Relaxed structures: Pm-3n V3Sb(100) on Fm-3m La(100)

5 cells of V3Sb(100) on 9 of La(100), with [02-1] along [011]; the film is strained by +1.8% and +1.8% in the plane and −0.8% along its normal. The learned potential PET-MAD placed the film on the substrate, for up to three pairs of terminations. DFT then relaxed up to 6 Å on each side of the interface, with the rest of the substrate held and the rest of the film rigid, and the same atoms of each slab alone.

The interface (45 La, 25 Sb and 75 V atoms), relaxed in r2SCAN+rVV10:
145
Lattice="11.1469 0 0 0 11.1469 0 0 0 36" pbc="T T F"
La 0.004 3.695 6.569
La 3.72 3.695 6.569
La 7.436 3.695 6.569
La 0.004 7.411 6.569
La 3.72 7.411 6.569
La 7.436 7.411 6.569
La 0.004 11.126 6.569
La 3.72 11.126 6.569
La 7.436 11.126 6.569
La 1.865 1.846 8.918
La 5.58 1.846 8.918
La 9.296 1.846 8.918
La 1.865 5.562 8.918
La 5.58 5.562 8.918
La 9.296 5.562 8.918
La 1.865 9.277 8.918
La 5.58 9.277 8.918
La 9.296 9.277 8.918
La 0 0 11.635
La 3.716 0 11.635
La 7.431 0 11.635
La 0 3.716 11.635
La 3.716 3.716 11.635
La 7.431 3.716 11.635
La 0 7.431 11.635
La 3.716 7.431 11.635
La 7.431 7.431 11.635
La 5.538 9.1 14.114
La 9.322 9.481 14.128
La 2.029 1.831 14.175
La 1.705 5.571 14.195
La 1.862 9.297 14.191
La 9.538 2.14 14.526
La 5.332 5.305 14.527
La 6.041 1.609 14.556
La 8.822 5.825 14.551
La 0.728 0.322 16.946
La 2.992 7.13 16.944
La 10.86 7.818 16.877
La 4.007 10.768 16.879
La 3.651 2.993 17.093
La 0.058 4.451 17.089
La 6.586 7.669 17.111
La 8.286 10.928 17.114
La 7.422 3.72 17.286
V 6.01 0.88 18.807
V 10.883 2.232 18.79
V 3.973 5.207 18.787
V 8.853 6.548 18.802
V 1.853 9.294 18.927
Sb 8.491 1.535 19.847
Sb 1.853 3.724 19.841
Sb 6.363 5.916 19.844
V 1.831 0.9 19.905
V 1.877 6.549 19.902
V 4.094 7.579 19.934
V 10.759 11.017 19.936
V 4.119 1.993 20.027
V 6.229 3.104 20
V 8.624 4.345 20
V 10.737 5.455 20.028
Sb 10.729 8.225 19.974
V 6.366 8.753 20.006
V 8.483 9.848 20.006
Sb 4.12 10.37 19.977
V 6.328 0.389 21.145
V 10.761 2.594 21.09
V 4.094 4.853 21.088
V 8.526 7.058 21.145
V 1.852 9.296 21.136
V 9.105 0.395 22.33
V 2.405 2.604 22.34
V 1.303 4.844 22.34
V 5.748 7.053 22.329
Sb 0.742 0.378 22.367
V 3.528 0.398 22.38
Sb 5.188 2.635 22.41
V 7.958 2.597 22.359
Sb 9.667 4.814 22.41
V 6.896 4.853 22.358
V 0.179 7.051 22.379
Sb 2.966 7.069 22.366
V 4.658 9.282 22.389
Sb 7.427 9.297 22.408
V 10.196 9.312 22.389
V 6.302 0.402 23.572
V 10.786 2.582 23.582
V 4.063 4.862 23.581
V 8.548 7.043 23.57
V 1.851 9.296 23.595
V 1.866 0.945 24.787
Sb 8.539 1.493 24.787
V 4.067 2.046 24.784
V 6.324 3.174 24.787
Sb 1.851 3.723 24.787
V 8.526 4.276 24.784
V 10.783 5.403 24.787
Sb 6.309 5.952 24.787
V 1.838 6.505 24.784
V 4.095 7.633 24.787
Sb 10.768 8.182 24.787
V 6.297 8.734 24.784
V 8.554 9.862 24.787
Sb 4.08 10.411 24.787
V 10.756 10.964 24.784
V 6.311 0.377 26.017
V 10.77 2.606 26.017
V 4.081 4.835 26.017
V 8.54 7.065 26.017
V 1.852 9.294 26.017
Sb 0.736 0.376 27.128
Sb 5.194 2.606 27.128
Sb 9.653 4.835 27.128
Sb 2.965 7.064 27.128
Sb 7.424 9.294 27.128
V 3.52 0.381 27.269
V 9.098 0.372 27.267
V 2.41 2.601 27.267
V 7.978 2.61 27.269
V 1.29 4.84 27.269
V 6.869 4.831 27.267
V 0.181 7.06 27.267
V 5.749 7.069 27.269
V 4.64 9.29 27.267
V 10.208 9.298 27.269
V 6.309 0.379 28.492
V 10.768 2.608 28.492
V 4.08 4.837 28.492
V 8.538 7.067 28.492
V 1.85 9.296 28.492
V 1.861 0.94 29.422
V 4.068 2.043 29.422
V 6.32 3.17 29.422
V 8.527 4.273 29.422
V 10.779 5.399 29.422
V 1.839 6.502 29.422
V 4.09 7.628 29.422
V 6.298 8.732 29.422
V 8.549 9.858 29.422
V 10.757 10.961 29.422
Sb 8.537 1.491 29.824
Sb 1.849 3.72 29.824
Sb 6.308 5.95 29.824
Sb 10.767 8.179 29.824
Sb 4.079 10.408 29.824

The strained slab of Pm-3n V3Sb(100) alone (25 Sb and 75 V atoms), relaxed in r2SCAN+rVV10:
100
Lattice="11.1469 0 0 0 11.1469 0 0 0 24" pbc="T T F"
V 5.842 1.312 6.434
V 4.56 3.931 6.44
V 8.888 6.422 6.522
V 1.519 9.97 6.526
V 10.76 2.651 6.645
Sb 8.472 1.447 7.42
Sb 1.931 3.793 7.421
Sb 6.301 5.96 7.36
Sb 10.774 8.198 7.392
Sb 4.104 10.43 7.361
V 1.761 0.959 7.67
V 8.643 4.282 7.671
V 10.757 5.375 7.702
V 10.793 11.02 7.706
V 4.067 2.052 7.784
V 6.339 3.192 7.783
V 1.841 6.549 7.786
V 4.12 7.687 7.785
V 6.288 8.703 7.783
V 8.558 9.841 7.78
V 6.315 0.331 8.687
V 10.776 2.627 8.73
V 4.09 4.912 8.688
V 8.557 7.05 8.69
V 1.848 9.342 8.693
V 5.76 7.062 9.942
V 4.646 9.331 9.94
V 3.509 0.379 9.987
V 9.092 0.384 9.981
V 2.426 2.65 10.003
V 7.981 2.597 10.002
V 1.314 4.859 9.98
V 6.894 4.866 9.988
V 0.189 7.078 9.957
V 10.214 9.318 9.957
Sb 0.743 0.394 10.08
Sb 5.204 2.622 10.1
Sb 9.664 4.853 10.081
Sb 2.976 7.102 10.092
Sb 7.429 9.289 10.091
V 6.316 0.392 11.229
V 4.086 4.849 11.23
V 1.846 9.337 11.25
V 10.774 2.623 11.262
V 8.557 7.054 11.251
V 1.871 0.959 12.442
Sb 8.544 1.508 12.441
V 4.072 2.06 12.439
V 6.329 3.188 12.442
Sb 1.856 3.737 12.441
V 8.531 4.29 12.439
V 10.788 5.417 12.442
Sb 6.314 5.966 12.441
V 1.843 6.519 12.439
V 4.1 7.647 12.442
Sb 10.773 8.196 12.441
V 6.302 8.748 12.439
V 8.559 9.876 12.442
Sb 4.085 10.425 12.441
V 10.761 10.978 12.439
V 6.316 0.391 13.671
V 10.774 2.62 13.671
V 4.086 4.849 13.671
V 8.545 7.079 13.671
V 1.857 9.308 13.671
Sb 0.741 0.39 14.782
Sb 5.199 2.62 14.782
Sb 9.658 4.849 14.782
Sb 2.97 7.078 14.782
Sb 7.429 9.308 14.782
V 3.525 0.395 14.924
V 9.104 0.386 14.922
V 2.415 2.615 14.922
V 7.983 2.624 14.924
V 6.874 4.845 14.922
V 1.295 4.854 14.924
V 0.186 7.074 14.922
V 5.754 7.083 14.924
V 4.645 9.303 14.922
V 10.213 9.312 14.924
V 6.314 0.393 16.147
V 10.773 2.622 16.147
V 4.085 4.851 16.147
V 8.543 7.081 16.147
V 1.855 9.31 16.147
V 1.866 0.954 17.076
V 4.073 2.057 17.076
V 6.325 3.184 17.076
V 8.532 4.287 17.076
V 10.784 5.413 17.076
V 1.844 6.516 17.076
V 4.096 7.642 17.076
V 6.303 8.746 17.076
V 8.554 9.872 17.076
V 10.761 10.975 17.076
Sb 8.542 1.505 17.478
Sb 1.854 3.734 17.478
Sb 6.313 5.964 17.478
Sb 10.772 8.193 17.478
Sb 4.084 10.422 17.478

The interface (45 La, 25 Sb and 75 V atoms), relaxed in r2SCAN+rVV10:
145
Lattice="11.1469 0 0 0 11.1469 0 0 0 38.4" pbc="T T F"
La 0.004 3.695 7.556
La 3.72 3.695 7.556
La 7.436 3.695 7.556
La 0.004 7.411 7.556
La 3.72 7.411 7.556
La 7.436 7.411 7.556
La 0.004 11.126 7.556
La 3.72 11.126 7.556
La 7.436 11.126 7.556
La 1.865 1.846 9.904
La 5.58 1.846 9.904
La 9.296 1.846 9.904
La 1.865 5.562 9.904
La 5.58 5.562 9.904
La 9.296 5.562 9.904
La 1.865 9.277 9.904
La 5.58 9.277 9.904
La 9.296 9.277 9.904
La 0 0 12.621
La 3.716 0 12.621
La 7.431 0 12.621
La 0 3.716 12.621
La 3.716 3.716 12.621
La 7.431 3.716 12.621
La 0 7.431 12.621
La 3.716 7.431 12.621
La 7.431 7.431 12.621
La 2.283 1.799 15.219
La 9.606 2.005 15.234
La 1.842 5.589 15.19
La 5.588 5.575 15.2
La 8.959 9.137 15.207
La 5.114 9.336 15.217
La 5.79 1.652 15.383
La 1.635 9.454 15.371
La 9.301 5.586 15.795
La 0.305 0.436 17.742
La 7.103 10.723 17.735
La 4.59 3.837 17.832
La 2.835 7.288 17.842
La 3.695 11.143 18.329
La 8.366 2.633 18.428
La 0.813 4.165 18.379
La 6.605 6.99 18.378
La 10.197 8.528 18.433
Sb 9.28 0.003 20.41
Sb 2.563 2.215 20.415
Sb 4.847 8.933 20.412
Sb 6.965 4.507 20.524
Sb 0.445 6.644 20.527
V 0.883 0.017 20.714
V 5.355 2.188 20.653
V 10.912 2.275 20.694
V 4.223 4.421 20.718
V 9.784 4.457 20.704
V 3.186 6.728 20.722
V 8.774 6.697 20.708
V 7.648 8.878 20.697
V 2.051 8.963 20.651
V 6.53 11.134 20.712
V 3.705 0 21.705
V 8.14 2.249 21.719
V 1.487 4.409 21.744
V 5.921 6.737 21.744
V 10.415 8.899 21.725
V 10.399 0.563 22.941
V 1.465 1.664 22.949
V 3.694 2.796 22.933
V 3.714 8.353 22.932
V 5.942 9.486 22.948
V 8.156 10.588 22.94
Sb 5.919 1.121 23.028
Sb 10.383 3.345 23.048
V 5.919 3.889 22.98
V 8.165 5.029 22.968
Sb 3.704 5.574 23.043
V 10.39 6.123 22.97
V 1.49 7.261 22.983
Sb 8.171 7.807 23.05
Sb 1.49 10.029 23.029
V 3.706 -0.001 24.175
V 8.152 2.225 24.175
V 1.473 4.457 24.177
V 5.937 6.688 24.176
V 10.406 8.922 24.176
V 0.91 0.013 25.405
Sb 2.59 2.228 25.401
V 5.369 2.243 25.405
V 10.958 2.216 25.401
V 4.269 4.445 25.401
Sb 7.049 4.457 25.401
V 9.827 4.472 25.405
Sb 0.361 6.687 25.401
V 3.139 6.701 25.405
V 8.728 6.674 25.401
V 2.04 8.904 25.401
Sb 4.82 8.916 25.401
V 7.598 8.931 25.405
V 6.499 11.133 25.401
Sb 9.278 11.146 25.401
V 8.161 2.227 26.593
V 1.473 4.456 26.593
V 5.932 6.686 26.593
V 10.39 8.915 26.593
V 3.702 11.144 26.593
Sb 5.931 1.113 27.759
Sb 10.39 3.343 27.759
Sb 3.702 5.572 27.759
Sb 8.161 7.801 27.759
Sb 1.473 10.031 27.759
V 10.404 0.564 27.855
V 1.463 1.665 27.853
V 3.716 2.793 27.855
V 5.922 3.895 27.853
V 8.174 5.023 27.855
V 10.381 6.124 27.853
V 1.486 7.252 27.855
V 3.693 8.354 27.853
V 5.945 9.482 27.855
V 8.151 10.583 27.853
V 8.162 2.227 29.092
V 1.474 4.456 29.092
V 5.933 6.686 29.092
V 10.392 8.915 29.092
V 3.704 11.144 29.092
V 6.446 0.077 30.159
V 5.417 2.141 30.166
V 10.905 2.306 30.159
V 9.875 4.371 30.166
V 4.216 4.535 30.159
V 3.187 6.6 30.166
V 8.675 6.765 30.159
V 7.646 8.829 30.166
V 1.987 8.994 30.159
V 0.958 11.059 30.166
Sb 2.588 2.226 30.373
Sb 7.047 4.455 30.373
Sb 0.359 6.685 30.373
Sb 4.817 8.914 30.373
Sb 9.276 11.144 30.373
V 8.156 2.224 31.223
V 1.468 4.454 31.223
V 5.926 6.683 31.223
V 10.385 8.912 31.223
V 3.697 11.142 31.223

The strained slab of Pm-3n V3Sb(100) alone (25 Sb and 75 V atoms), relaxed in r2SCAN+rVV10:
100
Lattice="11.1469 0 0 0 11.1469 0 0 0 24" pbc="T T F"
Sb 2.566 2.218 6.525
Sb 7.024 4.448 6.525
Sb 0.336 6.677 6.525
Sb 4.795 8.907 6.525
Sb 9.254 11.136 6.525
V 0.819 0.133 7.005
V 11.001 2.074 7.006
V 5.278 2.362 7.005
V 4.313 4.304 7.006
V 9.736 4.592 7.005
V 8.771 6.533 7.006
V 3.048 6.821 7.005
V 2.083 8.762 7.006
V 7.507 9.05 7.005
V 6.542 10.992 7.006
V 8.138 2.218 7.915
V 1.45 4.447 7.915
V 5.909 6.676 7.915
V 10.368 8.906 7.915
V 3.679 11.135 7.915
V 10.372 0.549 9.126
V 1.446 1.659 9.126
V 3.683 2.779 9.126
V 5.904 3.888 9.126
V 8.142 5.008 9.126
V 10.363 6.117 9.126
V 1.454 7.237 9.126
V 3.675 8.347 9.126
V 5.913 9.467 9.126
V 8.134 10.576 9.126
Sb 5.908 1.104 9.244
Sb 10.367 3.333 9.244
Sb 3.679 5.563 9.244
Sb 8.138 7.792 9.244
Sb 1.45 10.022 9.244
V 8.139 2.216 10.372
V 1.451 4.446 10.372
V 5.91 6.675 10.372
V 10.368 8.904 10.372
V 3.68 11.134 10.372
V 0.886 0.001 11.599
Sb 2.566 2.216 11.595
V 5.345 2.231 11.599
V 10.934 2.204 11.595
V 4.245 4.433 11.595
Sb 7.025 4.445 11.595
V 9.803 4.46 11.599
Sb 0.337 6.675 11.595
V 3.115 6.689 11.599
V 8.704 6.662 11.595
V 2.016 8.892 11.595
Sb 4.796 8.904 11.595
V 7.574 8.919 11.599
V 6.475 11.121 11.595
Sb 9.255 11.133 11.595
V 8.137 2.215 12.787
V 1.449 4.444 12.787
V 5.908 6.673 12.787
V 10.367 8.903 12.787
V 3.678 11.132 12.787
V 10.38 0.552 14.049
Sb 5.908 1.101 13.953
V 1.439 1.653 14.047
V 3.692 2.781 14.049
Sb 10.366 3.331 13.953
V 5.898 3.883 14.047
V 8.151 5.011 14.049
Sb 3.678 5.56 13.953
V 10.357 6.112 14.047
V 1.462 7.24 14.049
Sb 8.137 7.789 13.953
V 3.669 8.342 14.047
V 5.921 9.47 14.049
Sb 1.449 10.019 13.953
V 8.127 10.571 14.047
V 8.139 2.215 15.286
V 1.45 4.444 15.286
V 5.909 6.674 15.286
V 10.368 8.903 15.286
V 3.68 11.132 15.286
V 6.422 0.065 16.353
V 5.393 2.129 16.361
V 10.881 2.294 16.353
V 9.851 4.359 16.361
V 4.193 4.523 16.353
V 3.163 6.588 16.361
V 8.651 6.753 16.353
V 7.622 8.817 16.361
V 1.963 8.982 16.353
V 0.934 11.047 16.361
Sb 2.564 2.214 16.567
Sb 7.023 4.444 16.567
Sb 0.335 6.673 16.567
Sb 4.794 8.902 16.567
Sb 9.252 11.132 16.567
V 8.132 2.212 17.417
V 1.444 4.442 17.417
V 5.903 6.671 17.417
V 10.361 8.9 17.417
V 3.673 11.13 17.417
